Relaxed structures: Zn0.375Mg0.625S/ZnSe on Zn0.375Mg0.625S(001)

Each layer is strained to the substrate's lattice, and an alloy is one quasirandom cell.

A superlattice of the two layers (Mg15S24Se24Zn33), relaxed in r2SCAN:
96
Lattice="7.8404 0 0 0 7.8404 0 0 0 33.9452" pbc="T T T"
Zn 0 0.033 0.714
Mg 3.92 0.033 0.732
Mg 0 3.885 0.76
Mg 3.92 3.887 0.758
S 1.894 0.055 2.101
S 5.946 0.055 2.101
S 1.959 3.865 2.189
S 5.882 3.865 2.189
Zn 1.936 1.93 3.511
Zn 5.905 1.93 3.511
Mg 1.935 5.907 3.513
Mg 5.906 5.907 3.513
S 3.92 1.889 4.794
S 0 1.953 4.866
S 3.92 5.93 4.882
S 0 5.876 4.954
Zn 0 0.014 6.21
Zn 3.92 0.01 6.196
Zn 0 3.897 6.218
Mg 3.92 3.893 6.2
S 1.962 0.005 7.508
S 5.878 0.005 7.508
S 1.906 3.914 7.573
S 5.934 3.914 7.573
Mg 1.937 1.937 8.971
Mg 5.904 1.937 8.971
Mg 1.937 5.902 8.98
Mg 5.903 5.902 8.98
S 0 1.899 10.43
S 3.92 1.963 10.355
S 3.92 5.883 10.393
S 0 5.94 10.467
Zn 0 0.024 11.833
Mg 3.92 0.027 11.803
Mg 0 3.896 11.822
Mg 3.92 3.899 11.807
S 1.914 0.055 13.194
S 5.927 0.055 13.194
S 1.964 3.875 13.238
S 5.877 3.875 13.238
Zn 1.951 1.954 14.577
Zn 5.889 1.954 14.577
Mg 1.948 5.895 14.587
Mg 5.892 5.895 14.587
S 0 1.958 15.905
S 3.92 1.954 15.887
S 0 5.885 16.007
S 3.92 5.891 15.983
Zn 3.92 0.025 17.242
Zn 0 3.898 17.245
Zn 3.92 3.903 17.233
Zn 0 0.026 17.255
Se 1.963 0.016 18.692
Se 5.877 0.016 18.692
Se 1.964 3.906 18.684
Se 5.876 3.906 18.684
Zn 1.962 1.962 20.144
Zn 5.878 1.962 20.144
Zn 1.961 5.88 20.115
Zn 5.879 5.88 20.115
Se 0 1.962 21.581
Se 3.92 1.961 21.585
Se 0 5.88 21.564
Se 3.92 5.88 21.566
Zn 0 3.924 23.019
Zn 3.92 3.925 23.02
Zn 0 7.837 23.018
Zn 3.92 7.837 23.019
Se 1.961 0 24.464
Se 5.88 0 24.464
Se 1.96 3.921 24.463
Se 5.88 3.921 24.463
Zn 1.962 1.961 25.91
Zn 5.878 1.961 25.91
Zn 1.962 5.879 25.907
Zn 5.878 5.879 25.907
Se 0 5.879 27.344
Se 0 1.961 27.352
Se 3.92 1.965 27.361
Se 3.92 5.875 27.353
Zn 0 3.924 28.793
Zn 3.92 3.924 28.813
Zn 0 7.836 28.789
Zn 3.92 7.836 28.794
Se 1.949 3.932 30.25
Se 5.891 3.932 30.25
Se 1.958 7.828 30.233
Se 5.883 7.828 30.233
Zn 1.949 1.952 31.664
Zn 5.891 1.952 31.664
Zn 1.95 5.889 31.71
Zn 5.891 5.889 31.71
Se 0 1.92 33.122
Se 3.92 1.968 33.077
Se 3.92 5.873 33.141
Se 0 5.919 33.186
